Relaxed structures: amorphous SiO2/HfO2 with an oxide layer of 75% Ra and 25% Zr

Each slab has the added oxide between SiO2 below and HfO2 above. Learned potentials melted, quenched and relaxed it. DFT then relaxed only its middle, for up to 12 steps.

A slab (Hf24O106Ra6Si24Zr2), relaxed in r2SCAN:
162
Lattice="10.5 0 0 0 10.5 0 0 0 30" pbc="T T F"
O 0.8 4.905 5.325
O 2.121 7.28 5.309
O 3.674 9.359 5.614
O 4.831 1.484 5.718
O 0.813 2.128 5.67
O 10.127 7.461 5.68
O 3.021 3.514 5.786
Si 0.868 6.426 5.893
O 6.137 9.443 5.949
Si 1.425 3.586 6.073
O 0.05 10.174 6.083
Si 4.831 10.38 6.193
Si 3.241 7.932 6.281
Si 4.372 2.923 6.474
O 5.405 4.219 6.459
O 4.287 6.705 6.465
Si 9.913 8.779 6.634
O 6.742 6.724 6.702
Si 0.687 0.964 6.82
Si 6.857 8.357 6.945
O 8.355 8.876 6.863
Si 5.452 5.758 7.072
O 1.055 6.288 7.511
O 2.126 0.716 7.563
O 1.073 3.748 7.649
O 2.691 8.242 7.798
O 4.603 10.493 7.785
O 10.264 1.556 8.044
O 4.023 2.496 8.017
O 0.096 8.623 8.096
Si 3.498 0.993 8.415
Si 1.317 7.613 8.401
O 6.269 8.581 8.431
O 5.309 5.519 8.679
Si 0.381 2.865 8.803
O 9.711 3.716 9.463
O 1.488 2.407 9.828
O 7.625 5.199 9.839
O 1.431 7.334 9.99
Si 6.645 8.666 10.014
O 3.387 0.765 10.078
Si 6.093 5.703 10.084
O 8.132 8.923 10.392
Si 8.615 4.149 10.541
O 6.099 7.226 10.622
O 5.616 9.818 10.609
Si 2.489 2.03 11.01
O 3.297 8.673 11.117
O 3.466 3.245 11.245
Si 4.165 10.016 11.211
O 7.901 2.879 11.305
O 5.482 4.81 11.266
Si 2.377 7.324 11.338
O 3.175 5.93 11.419
Ra 9.756 10.079 11.934
Si 4.018 4.629 12.004
O 9.284 4.695 11.954
O 1.659 1.343 12.152
O 4.048 0.392 12.517
O 1.502 7.537 12.674
Si 8.546 3.425 12.787
O 9.48 2.194 13.249
O 4.121 4.343 13.53
O 7.791 9.78 13.536
Ra 7.517 6.784 13.555
O 7.503 3.91 13.852
Hf 2.369 0.61 13.982
Ra 5.641 2.022 13.975
Si 1.792 7.886 14.313
O 2.666 9.237 14.276
O 0.45 0.563 14.527
Si 9.855 1.709 14.82
O 2.852 6.826 14.973
O 0.364 8.036 14.972
Si 7.709 10.095 15.103
O 3.319 1.694 15.194
O 5.625 7.205 15.224
O 8.458 1.049 15.399
O 9.107 5.888 15.393
O 10.262 2.928 15.702
O 6.221 10.245 15.743
Si 4.181 7.039 15.948
O 8.274 8.854 15.991
Ra 2.029 4.172 16.201
Zr 9.682 7.252 16.559
Ra 7.947 3.893 16.741
O 4.184 5.737 16.927
O 4.263 8.359 16.92
Zr 6.337 8.434 17.034
O 0.835 6.37 17.268
O 7.534 6.828 17.365
Ra 4.119 0.768 17.838
O 6.386 2.193 18.558
O 2.009 2.275 18.558
O 6.529 9.834 18.605
O 9.408 2.232 18.781
O 9.531 7.452 18.84
O 1.969 10.027 18.775
O 2.447 4.822 18.876
O 6.11 4.861 18.896
O 9.363 4.956 18.924
O 9.455 10.199 18.901
Hf 4.236 5.916 18.985
Hf 0.61 1.001 19.233
O 5.679 7.416 19.184
Hf 7.815 1.003 19.251
Hf 0.838 6.244 19.274
Hf 7.726 6.238 19.34
O 2.811 7.282 19.44
O 4.211 2.414 20.287
Hf 2.457 3.395 20.321
Hf 5.955 3.419 20.342
Hf 9.459 3.572 20.436
Hf 9.502 8.821 20.401
Hf 6.09 8.938 20.439
Hf 2.345 8.972 20.393
O 0.673 2.358 20.74
O 7.73 2.361 20.75
O 0.691 7.714 20.683
O 7.762 7.699 20.704
O 4.244 9.753 20.748
O 0.686 4.892 20.844
O 4.265 4.944 20.814
O 7.731 4.895 20.919
O 0.651 10.224 20.926
O 7.683 10.219 20.895
O 2.462 3.737 22.534
O 5.959 3.739 22.535
O 9.46 3.733 22.538
O 2.461 8.985 22.549
O 5.959 8.986 22.55
O 9.46 8.982 22.548
O 2.461 1.011 22.737
O 5.964 1.011 22.739
O 9.461 1.006 22.742
O 2.461 6.263 22.734
O 5.966 6.263 22.739
O 9.463 6.261 22.735
Hf 0.712 5.148 23.02
Hf 7.714 5.149 23.023
Hf 4.212 5.151 23.02
Hf 0.713 10.397 23.033
Hf 4.212 10.398 23.033
Hf 7.71 10.396 23.035
Hf 2.463 2.487 24.119
Hf 5.962 2.487 24.12
Hf 9.463 2.482 24.121
Hf 2.462 7.73 24.129
Hf 5.964 7.732 24.131
Hf 9.463 7.729 24.129
O 4.212 1.34 24.55
O 0.715 3.777 24.49
O 4.208 3.779 24.49
O 7.708 3.776 24.492
O 4.212 6.584 24.549
O 0.712 9.024 24.505
O 4.21 9.024 24.505
O 7.707 9.023 24.506
O 0.712 1.339 24.551
O 7.712 1.337 24.555
O 0.711 6.583 24.55
O 7.717 6.583 24.553

A slab (Hf24O106Ra6Si24Zr2), relaxed in r2SCAN:
162
Lattice="10.5 0 0 0 10.5 0 0 0 30" pbc="T T F"
O 8.537 1.519 5.331
O 7.318 6.586 5.433
O 7.627 9.33 5.367
O 8.149 4.062 5.606
O 9.685 7.836 5.563
O 0.241 3.421 5.673
O 1.026 5.926 5.837
Si 9.214 2.897 5.99
O 5.529 4.662 5.978
Si 8.112 7.9 5.997
Si 7.677 0.293 6.061
O 2.837 4.144 6.225
Si 7.079 5.138 6.167
Si 0.442 7.311 6.415
O 6.146 0.677 6.495
Si 1.261 4.443 6.475
O 1.574 8.473 6.681
Si 4.309 4.074 6.903
O 4.557 2.524 7.216
O 8.451 0.153 7.479
O 9.367 2.627 7.588
O 7.882 7.853 7.618
Si 5.653 1.527 7.814
O 7.405 5.312 7.759
O 10.353 6.924 7.866
O 3.285 7.091 7.979
O 0.984 4.418 8.094
Si 2.449 8.462 8.065
Si 8.473 1.536 8.348
O 4.376 4.827 8.338
O 7.002 2.208 8.417
O 3.362 9.729 8.413
Si 7.291 6.694 8.607
O 5.745 7.101 8.755
Si 4.351 6.326 8.914
O 4.857 0.959 9.149
Si 0.144 7.419 9.428
O 1.635 8.119 9.402
Si 0.751 4.437 9.71
O 8.844 1.156 9.843
Si 3.749 10.449 9.814
O 8.24 6.67 9.923
O 10.266 3.243 10.242
O 0.297 5.954 10.151
O 10.104 8.832 10.18
O 2.194 0.1 10.4
O 2.086 4.047 10.535
O 3.958 6.437 10.471
Si 9.653 1.931 10.98
Si 0.839 9.753 10.954
O 4.587 9.788 11.051
O 6.372 5.646 11.244
Si 7.853 6.252 11.467
O 0.075 0.668 11.557
Si 4.83 5.767 11.675
O 4.272 4.261 11.848
Si 2.653 4.209 12.043
O 8.839 5.139 12.106
O 1.284 8.744 12.139
O 8.789 2.486 12.249
O 7.831 7.576 12.354
Si 4.772 9.951 12.677
O 2.067 5.532 12.755
O 2.508 2.799 12.933
O 4.712 1.079 13.01
O 4.561 6.584 13.02
Si 8.487 3.908 13.137
O 6.217 9.445 13.235
Zr 2.426 7.541 13.287
O 3.612 9.15 13.422
O 6.976 4.165 13.65
Si 7.287 8.286 13.715
Si 3.762 2.129 13.828
Ra 0.372 1.44 14.249
O 9.39 3.617 14.438
O 8.534 9.066 14.401
O 4.571 3.34 14.52
O 6.677 7.146 14.717
Hf 5.537 5.378 14.762
O 1.249 7.918 14.89
O 3.035 1.268 15.005
Ra 6.883 2.065 15.517
O 3.834 6.139 15.634
Zr 9.949 8.816 15.882
O 6.205 4.639 16.414
O 1.171 5.525 16.421
O 3.652 8.749 16.424
O 9.709 0.27 16.466
Hf 2.29 7.109 16.606
Ra 3.044 3.744 16.737
Hf 3.326 0.089 16.828
Ra 9.143 5.045 16.866
O 8.927 7.688 16.939
O 5.11 0.948 17.112
O 1.713 1.288 17.314
O 1.002 8.781 17.425
Ra 6.13 7.951 17.495
Hf 0.076 0.772 18.311
O 2.128 6.721 18.654
O 9.748 2.508 18.846
O 4.644 6.156 18.846
O 3.707 10.195 18.828
O 4.371 3.034 18.925
O 7.256 5.947 18.987
O 9.574 9.645 19.14
Hf 5.26 1.187 19.182
O 6.866 2.565 19.227
O 9.966 6.204 19.197
Hf 0.367 7.92 19.173
Hf 5.702 4.53 19.509
O 6.676 10.184 19.518
O 1.347 0.541 19.953
Hf 3.378 6.65 20.277
Ra 1.948 3.144 20.387
Hf 8.452 2.862 20.451
Hf 8.49 6.024 20.519
O 1.724 8.2 20.602
Hf 8.23 9.803 20.607
Hf 2.857 9.931 20.63
O 7.174 4.434 20.947
O 4.288 8.239 20.948
O 4.203 1.002 20.98
O 9.694 4.399 21.006
O 4.198 4.828 20.954
O 9.042 7.974 20.993
O 9.024 1.044 21.074
O 5.904 2.81 22.637
O 5.902 6.314 22.639
O 5.902 9.821 22.635
O 0.657 2.805 22.658
O 0.655 6.31 22.66
O 0.656 9.812 22.659
O 3.375 2.812 22.841
O 8.629 2.807 22.845
O 3.373 6.314 22.837
O 8.63 6.311 22.848
O 3.373 9.813 22.839
O 8.629 9.81 22.843
Hf 4.492 1.063 23.12
Hf 9.747 1.059 23.14
Hf 4.491 4.563 23.12
Hf 9.744 4.559 23.142
Hf 4.49 8.065 23.118
Hf 9.745 8.061 23.142
Hf 1.911 2.809 24.239
Hf 7.152 2.808 24.226
Hf 1.912 6.311 24.24
Hf 7.153 6.311 24.227
Hf 1.911 9.811 24.24
Hf 7.153 9.812 24.224
O 0.616 1.063 24.617
O 5.86 1.067 24.596
O 0.615 4.56 24.616
O 5.859 4.565 24.594
O 0.616 8.062 24.617
O 5.86 8.07 24.589
O 3.061 1.06 24.657
O 8.302 1.058 24.659
O 3.059 4.563 24.655
O 8.299 4.558 24.658
O 3.06 8.061 24.656
O 8.3 8.062 24.66

A slab (Hf24O106Ra6Si24Zr2), relaxed in r2SCAN:
162
Lattice="10.5 0 0 0 10.5 0 0 0 30" pbc="T T F"
O 0.289 7.352 5.347
O 8.168 8.371 5.345
O 7.539 0.433 5.505
O 5.524 9.154 5.477
O 8.546 5.795 5.554
O 2.95 8.216 5.552
O 7.878 3.098 5.881
Si 9.219 7.242 5.88
Si 7.068 9.426 5.947
O 3.415 0.221 6.207
Si 4.06 9.236 6.206
O 9.895 1.526 6.274
O 10.325 4.081 6.252
Si 1.636 7.568 6.273
Si 8.265 1.59 6.382
O 1.94 2.366 6.4
Si 8.732 4.411 6.373
Si 0.412 2.685 6.817
O 2.099 6.208 7.046
Si 2.875 1.327 7.251
O 9.375 7.399 7.497
O 1.203 8.597 7.463
O 7.112 9.356 7.579
O 4.313 8.902 7.757
O 4.19 2.051 7.897
O 8.316 4.594 7.917
O 7.849 1.303 7.961
O 9.588 9.929 8.211
Si 10.303 8.498 8.26
O 1.874 0.763 8.441
O 0.317 2.795 8.445
O 5.764 4.244 8.446
O 3.12 4.274 8.471
Si 2.657 5.803 8.521
Si 8.041 10.284 8.546
Si 4.426 3.384 8.8
O 3.954 6.67 8.976
Si 7.22 4.539 9.113
Si 4.046 8.298 9.251
Si 0.977 1.691 9.431
O 1.391 5.885 9.502
O 2.615 8.834 9.772
O 0.068 8.319 9.851
O 7.612 9.967 10.023
O 6.912 5.816 10.116
O 10.283 0.992 10.28
O 4.444 2.898 10.345
O 7.554 3.579 10.416
O 4.963 8.819 10.549
O 2.011 2.108 10.59
Si 1.398 8.547 10.754
Si 0.961 5.885 11.056
O 9.869 6.051 11.129
Si 3.442 2.126 11.336
Si 6.9 4.767 11.442
Si 7.815 9.408 11.504
O 4.071 0.636 11.634
O 1.649 7.242 11.674
O 7.881 7.826 11.679
O 1.194 9.818 11.744
Si 10.419 0.365 11.764
O 1.477 4.561 11.77
Si 4.951 9.773 11.909
O 5.634 4.34 12.249
O 9.129 10.01 12.151
Si 8.868 6.647 12.258
O 6.55 10.134 12.254
O 7.921 5.374 12.595
O 3.067 2.762 12.806
O 0.14 1.328 12.99
Si 1.978 3.983 13.2
O 4.64 9.302 13.423
O 9.7 7.197 13.508
O 2.781 5.147 13.974
O 0.753 3.533 14.129
Ra 2.288 10.424 14.332
O 7.753 1.269 14.578
Hf 9.664 2.276 14.559
Ra 5.869 3.577 14.6
Hf 6.406 10.326 14.668
O 7.808 8.892 14.965
O 4.72 1.028 15.367
O 8.671 3.746 15.449
Hf 9.398 7.717 15.407
Hf 2.335 5.745 15.793
O 0.172 1.382 15.935
O 0.338 6.093 15.904
O 2.72 7.734 15.893
O 4.238 4.974 16.288
O 8.243 6.399 16.298
Ra 5.695 7.288 16.49
O 0.143 8.848 16.538
O 6.129 9.905 16.626
O 1.902 4.01 16.936
Zr 9.563 4.891 16.865
O 2.298 0.224 17.084
Hf 4.482 0.466 17.346
Hf 1.304 2.164 17.508
Hf 2.001 8.664 17.549
Ra 8.578 0.241 17.714
O 10.005 3.063 17.834
O 3.428 2.334 18.244
Zr 3.78 4.475 18.168
O 2.767 6.352 18.154
O 3.979 9.149 18.16
O 5.553 5.577 18.541
O 5.921 1.16 18.589
O 9.457 5.816 18.702
O 1.104 8.024 19.315
O 8.401 8.659 19.278
O 1.226 1.706 19.564
O 2.262 4.397 19.811
Hf 9.443 7.243 20.026
O 7.218 3.637 20.119
Hf 2.276 6.456 20.129
O 4.64 3.62 20.181
Ra 9.828 3.656 20.346
Ra 5.919 8.955 20.26
Hf 6.106 2.013 20.365
Hf 2.869 2.471 20.353
Hf 6.019 5.203 20.367
O 4.228 1.06 20.925
O 4.204 6.315 20.894
O 7.672 6.329 20.885
O 7.534 0.825 20.96
O 0.522 6.112 21.005
O 2.417 2.321 22.579
O 5.913 2.318 22.578
O 9.416 2.316 22.578
O 2.409 7.57 22.574
O 5.916 7.567 22.576
O 9.418 7.567 22.576
O 2.415 5.043 22.769
O 5.917 5.042 22.77
O 9.416 5.038 22.765
O 2.416 10.295 22.77
O 5.916 10.291 22.768
O 9.416 10.291 22.767
Hf 0.667 0.911 23.061
Hf 4.167 0.912 23.062
Hf 7.666 0.909 23.06
Hf 0.665 6.161 23.058
Hf 4.165 6.159 23.057
Hf 7.668 6.158 23.058
Hf 2.415 3.576 24.162
Hf 5.915 3.574 24.161
Hf 9.416 3.574 24.16
Hf 2.414 8.824 24.158
Hf 5.915 8.824 24.158
Hf 9.416 8.823 24.159
O 0.666 2.283 24.533
O 4.167 2.284 24.535
O 7.665 2.282 24.53
O 0.665 7.532 24.532
O 4.162 7.534 24.525
O 7.668 7.532 24.528
O 0.663 4.725 24.587
O 4.165 4.726 24.587
O 7.667 4.725 24.588
O 0.664 9.975 24.588
O 4.166 9.974 24.587
O 7.665 9.973 24.587

A slab (Hf24O106Ra6Si24Zr2), relaxed in r2SCAN:
162
Lattice="10.5 0 0 0 10.5 0 0 0 30" pbc="T T F"
O 8.62 4.161 5.256
O 5.714 4.137 5.448
O 0.747 5.16 5.414
O 2.702 7.331 5.542
O 5.277 7.773 5.728
O 3.892 2.138 5.876
Si 7.195 4.681 5.926
O 7.341 6.293 5.865
Si 10.064 4.243 6.076
Si 2.022 5.938 6.131
O 3.81 9.864 6.053
O 3.202 4.806 6.164
Si 4.367 3.67 6.299
Si 3.845 8.242 6.296
O 0.061 2.708 6.425
O 7.486 8.92 6.514
Si 6.628 7.547 6.582
O 9.301 0.423 6.694
Si 3.911 0.792 6.834
Si 8.727 9.537 7.345
O 9.757 8.275 7.428
Si 9.943 1.676 7.549
O 7.202 4.192 7.464
O 9.688 4.899 7.527
O 1.394 6.51 7.514
O 2.667 0.768 7.845
O 5.21 1.019 7.83
O 4.679 3.568 7.888
O 3.847 7.892 7.9
O 6.277 7.185 8.149
Si 0.535 7.675 8.234
Si 8.517 4.153 8.384
O 8.979 2.593 8.501
O 1.433 8.998 8.478
O 0.371 0.977 8.68
Si 5.148 2.332 8.817
O 8.257 10.079 8.796
Si 1.675 0.043 8.882
Si 4.896 7.31 9.007
O 6.487 2.767 9.613
O 4.143 5.954 9.559
O 8.314 5.031 9.667
O 0.089 7.076 9.675
O 4.05 2.09 9.967
O 5.266 8.146 10.318
O 2.215 0.079 10.389
Si 8.205 10.042 10.448
O 7.678 1.019 11.07
Si 6.963 2.473 11.127
Si 3.62 5.736 11.086
O 9.714 9.931 11.05
Si 0.453 6.641 11.182
O 7.331 8.938 11.233
Si 8.268 5.204 11.253
O 2.006 6.102 11.287
Si 4.046 2.633 11.476
O 3.73 4.191 11.547
O 7.161 6.327 11.539
O 9.797 5.598 11.703
Si 6.147 7.644 11.655
O 7.852 3.678 11.753
Si 2.59 0.274 11.963
O 5.588 2.361 12.071
O 4.569 6.566 12.076
O 0.438 7.913 12.191
O 2.874 1.884 12.281
Si 10.35 9.443 12.485
O 3.856 10.014 12.509
O 1.224 10.311 12.759
O 6.083 8.051 13.246
Ra 6.997 0.024 13.676
Ra 2.85 7.969 13.698
O 9.411 9.472 13.756
O 6.719 5.143 14.701
Zr 6.061 6.968 15.042
Ra 4.802 3.128 15.308
O 6.473 8.931 15.688
O 8.501 2.809 15.768
O 4.299 6.73 15.865
O 9.7 5.659 15.991
O 1.734 7.897 16.019
Hf 8.035 4.748 16.253
O 6.215 0.88 16.457
Ra 9.725 8.319 16.654
O 2.851 1.982 16.803
O 7.205 6.678 16.776
O 4.146 9.603 16.756
Si 5.781 9.851 16.831
Ra 0.789 3.795 17.005
O 6.318 3.61 17.222
Hf 7.687 2.085 17.445
Zr 2.995 7.542 17.379
Hf 2.962 0.434 17.924
O 8.972 0.625 18.057
O 8.832 3.853 18.148
O 6.412 9.336 18.247
O 1.954 6.069 18.323
O 1.932 9.108 18.401
Hf 6.593 7.192 18.62
O 4.601 0.669 18.965
O 5.247 5.782 19.017
O 4.495 8.081 19.101
O 8.22 6.159 19.352
O 1.798 0.907 19.535
O 8.625 8.871 19.522
O 7.396 2.177 19.563
Ra 4.886 3.212 19.734
O 1.584 3.696 19.677
Hf 8.626 0.434 19.99
Hf 8.451 3.979 20.147
Hf 5.204 9.691 20.15
Hf 1.503 5.751 20.254
O 0.254 7.475 20.393
Hf 1.563 9.127 20.401
O 9.713 2.244 20.493
Hf 4.601 6.642 20.694
O 2.721 7.386 20.708
O 6.453 7.669 20.673
Hf 1.093 2.221 20.797
Hf 8.763 7.437 20.771
O 3.342 5.031 21.046
O 10.131 4.999 20.996
O 3.353 9.963 21.045
O 10.391 10.242 21.022
O 6.856 10.405 20.995
O 6.813 4.706 21.05
O 1.507 3.483 22.629
O 5.006 3.488 22.627
O 8.514 3.483 22.629
O 1.511 8.732 22.637
O 5.01 8.737 22.634
O 8.519 8.732 22.638
O 1.506 0.76 22.832
O 5.008 0.762 22.826
O 8.511 0.759 22.831
O 1.509 6.011 22.83
O 5.01 6.015 22.822
O 8.511 6.012 22.826
Hf 3.26 4.9 23.11
Hf 6.759 4.902 23.11
Hf 10.26 4.898 23.115
Hf 3.257 10.149 23.119
Hf 6.758 10.15 23.119
Hf 10.26 10.147 23.123
Hf 1.507 2.238 24.217
Hf 5.007 2.238 24.211
Hf 8.508 2.236 24.215
Hf 1.51 7.484 24.221
Hf 5.012 7.485 24.217
Hf 8.513 7.482 24.22
O 3.258 1.092 24.641
O 6.756 1.092 24.639
O 10.257 1.09 24.645
O 3.257 3.533 24.585
O 6.756 3.532 24.581
O 10.258 3.531 24.59
O 3.264 6.338 24.639
O 6.76 6.338 24.638
O 10.259 6.337 24.643
O 3.259 8.781 24.593
O 6.761 8.78 24.59
O 10.263 8.779 24.6

A slab (Hf24O106Ra6Si24Zr2), relaxed in r2SCAN:
162
Lattice="10.5 0 0 0 10.5 0 0 0 30" pbc="T T F"
O 6.755 5.609 5.391
O 3.919 6.022 5.382
O 9.316 6.219 5.399
O 10.026 8.776 5.398
O 8.464 3.611 5.566
O 1.366 6.71 5.564
O 8.96 0.891 5.78
Si 8.218 5.173 5.965
Si 10.4 7.28 5.966
O 2.693 2.35 6.078
O 5.055 3.831 6.133
Si 5.292 5.45 6.065
O 0.951 0.298 6.246
Si 9.948 10.167 6.248
Si 2.692 6.386 6.416
Si 8.991 2.382 6.485
O 4.995 1.237 6.773
Si 1.38 1.749 6.844
Si 4.161 2.634 6.75
O 0.071 2.704 6.757
O 3.12 7.67 7.31
O 5.401 6.365 7.432
O 5.299 9.043 7.384
O 2.547 5.173 7.509
O 8.339 5.241 7.584
O 10.437 7.407 7.597
O 9.418 9.768 7.746
O 8.08 2.36 7.839
Si 5.199 0.071 7.899
Si 4.609 7.704 7.967
O 3.86 3.095 8.272
O 1.715 1.569 8.407
O 6.625 0.3 8.607
Si 9.597 8.398 8.596
Si 3.162 4.442 8.837
O 3.906 0.121 8.877
O 8.208 7.57 8.865
Si 8.342 5.941 9.025
Si 7.601 1.498 9.148
Si 2.532 0.687 9.52
O 4.892 7.654 9.534
O 4.302 5.178 9.748
O 6.912 5.574 9.789
O 8.941 0.914 9.924
O 2.004 4 9.863
O 1.957 9.679 9.931
O 9.597 5.795 10.121
Si 5.454 6.25 10.128
O 10.018 8.722 10.056
O 6.791 2.441 10.156
O 2.476 1.692 10.762
Si 0.836 9.04 10.885
Si 1.59 3.119 11.234
Si 9.75 0.987 11.33
O 0.045 2.405 11.408
Si 0.079 6.098 11.437
O 1.085 7.483 11.43
O 5.522 6.638 11.687
O 0.89 4.779 11.83
O 0.321 10.308 11.759
Zr 6.078 3.236 11.878
O 6.948 9.014 12.03
O 8.589 0.74 12.48
O 4.483 4.357 12.687
Si 6.17 7.714 12.694
O 2.235 3.02 12.778
O 4.877 1.929 12.872
O 9.755 6.333 12.86
Si 7.941 9.856 13.037
O 7.457 3.403 13.083
Si 3.756 3.042 13.384
O 7.334 6.905 13.496
O 9.163 8.832 13.46
O 5.095 8.142 13.795
Si 8.869 7.275 13.86
Ra 9.97 3.736 14.1
Ra 2.948 6.27 14.134
O 7.141 10.154 14.397
O 3.676 3.142 14.972
O 9.021 7.05 15.437
Ra 6.234 2.201 15.452
Hf 5.962 8.912 15.572
O 8.052 4.11 15.904
O 4.279 9.705 15.938
O 0.846 5.213 16.047
O 1.751 8.064 16.107
O 6.17 7.092 16.417
O 1.544 0.402 16.585
Ra 9.692 9.871 16.729
Zr 7.946 5.75 16.788
O 3.404 5.91 16.757
O 6.839 10.067 16.991
Hf 2.745 9.545 17.117
Ra 2.089 2.87 17.316
Hf 1.458 6.512 17.35
Hf 4.825 6.508 17.958
O 5.916 2.095 18.141
O 6.434 5.25 18.167
O 9.963 1.401 18.42
O 9.068 5.735 18.411
O 0.354 8.071 18.445
O 3.779 0.446 18.526
O 3.095 7.814 18.455
Hf 5.906 0.068 18.685
O 5.46 8.459 18.756
O 4.163 4.825 19.125
O 1.159 4.998 19.13
Hf 6.097 3.576 19.363
O 7.559 0.197 19.73
O 8.021 3.415 19.858
Hf 9.751 4.751 20.032
Hf 9.203 1.349 20.135
O 2.451 2.798 20.159
Ra 7.734 7.918 20.221
Hf 0.853 8.314 20.313
Hf 3.974 8.283 20.333
Hf 3.346 1.091 20.448
Hf 2.763 4.812 20.469
O 2.346 9.732 20.47
O 2.36 6.871 20.703
O 5.029 2.738 20.814
O 5.163 6.738 20.808
O 10.16 9.961 20.775
O 4.978 10.113 20.777
O 10.341 3.001 20.856
O 10.149 6.597 20.854
O 3.727 1.281 22.469
O 8.977 1.286 22.467
O 3.731 4.782 22.469
O 8.981 4.787 22.468
O 3.733 8.287 22.472
O 8.984 8.28 22.47
O 1.002 1.281 22.663
O 6.252 1.282 22.666
O 1.006 4.782 22.665
O 6.256 4.783 22.663
O 1.011 8.281 22.663
O 6.258 8.28 22.665
Hf 10.391 10.03 22.95
Hf 5.138 3.033 22.953
Hf 10.388 3.032 22.95
Hf 5.142 6.532 22.954
Hf 10.39 6.533 22.953
Hf 5.139 10.03 22.954
Hf 2.473 1.28 24.052
Hf 7.723 1.282 24.051
Hf 2.474 4.779 24.053
Hf 7.725 4.782 24.053
Hf 2.477 8.28 24.055
Hf 7.727 8.281 24.053
O 3.765 3.031 24.422
O 9.015 3.034 24.419
O 3.768 6.529 24.422
O 9.019 6.532 24.425
O 3.768 10.033 24.427
O 9.017 10.034 24.417
O 1.324 3.029 24.479
O 6.575 3.034 24.48
O 1.327 6.532 24.483
O 6.578 6.531 24.482
O 1.326 10.03 24.479
O 6.577 10.03 24.48

A slab (Hf24O106Ra6Si24Zr2), relaxed in r2SCAN:
162
Lattice="10.5 0 0 0 10.5 0 0 0 30" pbc="T T F"
O 10.09 9.16 5.248
O 9.346 1.275 5.332
O 10.116 6.56 5.318
O 9.196 4.045 5.464
O 2.081 8.043 5.558
Si 0.441 7.893 5.83
O 7.469 5.895 5.998
Si 9.2 10.285 6.024
Si 9.087 5.543 6.109
O 4.703 9.292 6.148
O 7.614 9.796 6.12
O 5.853 1.203 6.314
Si 9.341 2.633 6.253
O 4.55 5.86 6.305
Si 3.198 8.731 6.63
Si 6.062 10.117 6.66
O 5.995 3.833 6.775
Si 6.083 5.442 6.771
O 8.076 2.392 7.233
O 0.166 2.857 7.155
O 2.293 9.936 7.224
Si 6.465 2.39 7.258
O 10.027 10.475 7.429
Si 3.392 6.002 7.506
O 0.282 7.858 7.471
O 1.754 5.787 7.573
O 9.614 5.577 7.686
O 3.493 7.612 7.783
Si 1.002 10.329 8.124
O 6.267 6.156 8.214
Si 0.398 6.431 8.281
O 6.15 9.936 8.276
O 3.85 4.76 8.476
O 1.461 1.271 8.705
Si 0.568 2.601 8.697
O 6.029 2.026 8.775
Si 5.616 0.543 9.402
O 1.496 3.742 9.379
O 0.721 9.5 9.457
Si 6.304 6.97 9.616
O 7.775 7.74 9.616
O 5.098 8.017 9.58
O 9.781 2.339 9.665
Si 3.002 4.248 9.798
O 0.536 6.756 9.839
O 4.116 10.425 9.759
O 8.654 10.374 10.193
O 2.613 8.125 10.322
Si 4.03 8.911 10.389
Si 0.953 8.373 10.583
O 3.814 3.17 10.708
O 2.832 5.549 10.719
Si 8.395 8.828 10.686
Si 9.311 1.251 10.772
O 6.196 0.599 10.911
O 6.034 6.099 10.959
O 9.817 8.227 11.171
O 8.225 2.09 11.643
Ra 8.982 5.631 11.73
O 10.476 0.937 11.844
Zr 4.047 6.459 11.921
O 4.487 8.622 11.923
O 7.357 8.717 11.909
Si 6.783 1.505 12.123
O 1.338 9.21 12.061
O 5.924 2.84 12.323
Si 4.331 3.2 12.295
O 4.261 4.718 12.889
Si 0.442 10.28 12.893
O 3.536 2.14 13.184
O 2.713 7.098 13.35
O 6.92 0.619 13.475
O 0.54 5.399 13.47
O 9.644 9.476 13.526
Zr 7.322 9.114 13.851
Ra 3.613 9.932 13.912
O 8.582 7.198 14.046
O 1.188 0.433 14.131
Si 1.535 6.415 14.211
Ra 1.56 3.014 14.545
Si 9.666 8.243 14.657
O 0.637 7.645 14.98
O 5.85 8.921 14.986
O 2.258 5.651 15.446
O 8.851 8.985 15.836
Ra 8.356 5.345 16.686
Ra 6.829 0.572 16.865
O 0.51 4.311 17.331
O 7.592 2.981 17.418
O 3.481 3.624 17.39
Hf 2.341 5.192 17.369
Ra 0.199 8.643 18.088
O 2.609 6.984 18.374
O 8.597 7.115 18.806
O 2.455 9.761 18.937
O 8.436 9.919 18.901
O 5.49 1.883 18.969
O 5.563 7.137 19.05
O 5.523 9.663 19.018
O 8.936 4.553 19.14
Hf 0.263 3.468 19.231
O 5.578 4.403 19.18
O 2.114 4.566 19.338
O 1.724 2.031 19.403
Hf 3.862 3.164 19.389
Hf 7.275 3.159 19.364
Hf 3.872 8.351 19.362
O 9.407 2.025 19.53
Hf 7.174 8.341 19.51
Hf 2.148 0.421 20.536
O 0.311 6.97 20.456
Hf 8.884 0.435 20.588
Hf 5.498 0.559 20.586
Hf 9.006 5.94 20.594
Hf 5.546 5.77 20.657
Hf 1.981 5.961 20.736
O 3.802 1.668 20.822
O 7.217 1.667 20.791
O 3.714 7.007 20.861
O 0.266 10.127 20.93
O 7.271 7.007 21.016
O 0.242 4.433 21.071
O 3.865 4.433 21.102
O 7.281 4.483 21.095
O 3.833 9.633 21.081
O 7.219 9.649 21.13
O 2.015 5.616 22.749
O 2.02 0.368 22.752
O 5.531 0.363 22.756
O 9.031 0.367 22.754
O 5.53 5.613 22.751
O 9.019 5.618 22.752
O 2.02 3.092 22.943
O 5.523 3.087 22.941
O 9.02 3.091 22.945
O 2.025 8.342 22.939
O 5.528 8.339 22.944
O 9.026 8.341 22.949
Hf 0.269 4.21 23.233
Hf 3.772 4.206 23.23
Hf 7.272 4.21 23.235
Hf 0.276 9.462 23.236
Hf 3.776 9.458 23.236
Hf 7.279 9.458 23.238
Hf 2.021 1.625 24.334
Hf 5.524 1.625 24.335
Hf 9.023 1.625 24.335
Hf 2.022 6.876 24.329
Hf 5.525 6.872 24.333
Hf 9.025 6.873 24.337
O 0.276 0.334 24.71
O 3.773 0.334 24.703
O 7.28 0.334 24.707
O 0.27 5.584 24.705
O 3.772 5.583 24.695
O 7.274 5.583 24.709
O 0.271 2.777 24.762
O 3.772 2.774 24.761
O 7.269 2.776 24.764
O 0.279 8.025 24.762
O 3.773 8.023 24.761
O 7.273 8.024 24.766
